Relaxed crystal structures

MgI2 (P-3m1), relaxed in PBE:
{"group": "P-3m1", "cell": {"a": 4.207, "c": 7.849}, "sites": [["Mg", "1a", 0, 0, 0], ["I", "2d", "1/3", "2/3", 0.2132]]}

MgBr2 (P-3m1), relaxed in PBE:
{"group": "P-3m1", "cell": {"a": 3.883, "c": 7.259}, "sites": [["Mg", "1a", 0, 0, 0], ["Br", "2d", "1/3", "2/3", 0.2076]]}

YbI2 (P-3m1), relaxed in PBE:
{"group": "P-3m1", "cell": {"a": 4.502, "c": 7.888}, "sites": [["Yb", "1a", 0, 0, 0], ["I", "2d", "1/3", "2/3", 0.2263]]}

BaBr2 (P-3m1), relaxed in PBE:
{"group": "P-3m1", "cell": {"a": 4.955, "c": 6.919}, "sites": [["Ba", "1a", 0, 0, 0], ["Br", "2d", "1/3", "2/3", 0.2227]]}

SrBr2 (P-3m1), relaxed in PBE:
{"group": "P-3m1", "cell": {"a": 4.606, "c": 7.069}, "sites": [["Sr", "1a", 0, 0, 0], ["Br", "2d", "1/3", "2/3", 0.2211]]}

MgCl2 (P-3m1), relaxed in PBE:
{"group": "P-3m1", "cell": {"a": 3.675, "c": 6.804}, "sites": [["Mg", "1a", 0, 0, 0], ["Cl", "2d", "1/3", "2/3", 0.2017]]}

ZnF2 (P-3m1), relaxed in PBE:
{"group": "P-3m1", "cell": {"a": 3.176, "c": 5.175}, "sites": [["Zn", "1a", 0, 0, 0], ["F", "2d", "1/3", "2/3", 0.189]]}

RaCl2 (P-3m1), relaxed in PBE:
{"group": "P-3m1", "cell": {"a": 4.957, "c": 6.475}, "sites": [["Ra", "1a", 0, 0, 0], ["Cl", "2d", "1/3", "2/3", 0.2145]]}

RaCl2 (Fm-3m), relaxed in PBE:
{"group": "Fm-3m", "cell": {"a": 7.565}, "sites": [["Ra", "4a", 0, 0, 0], ["Cl", "8c", 0.25, 0.25, 0.25]]}

HfO2 (P-3m1), relaxed in PBE:
{"group": "P-3m1", "cell": {"a": 3.252, "c": 5.723}, "sites": [["Hf", "1a", 0, 0, 0], ["O", "2d", "1/3", "2/3", 0.1695]]}

PbI2 (P-3m1), relaxed in PBE:
{"group": "P-3m1", "cell": {"a": 4.674, "c": 7.84}, "sites": [["Pb", "1a", 0, 0, 0], ["I", "2d", "1/3", "2/3", 0.2372]]}

CaBr2 (P-3m1), relaxed in PBE:
{"group": "P-3m1", "cell": {"a": 4.29, "c": 7.173}, "sites": [["Ca", "1a", 0, 0, 0], ["Br", "2d", "1/3", "2/3", 0.2172]]}
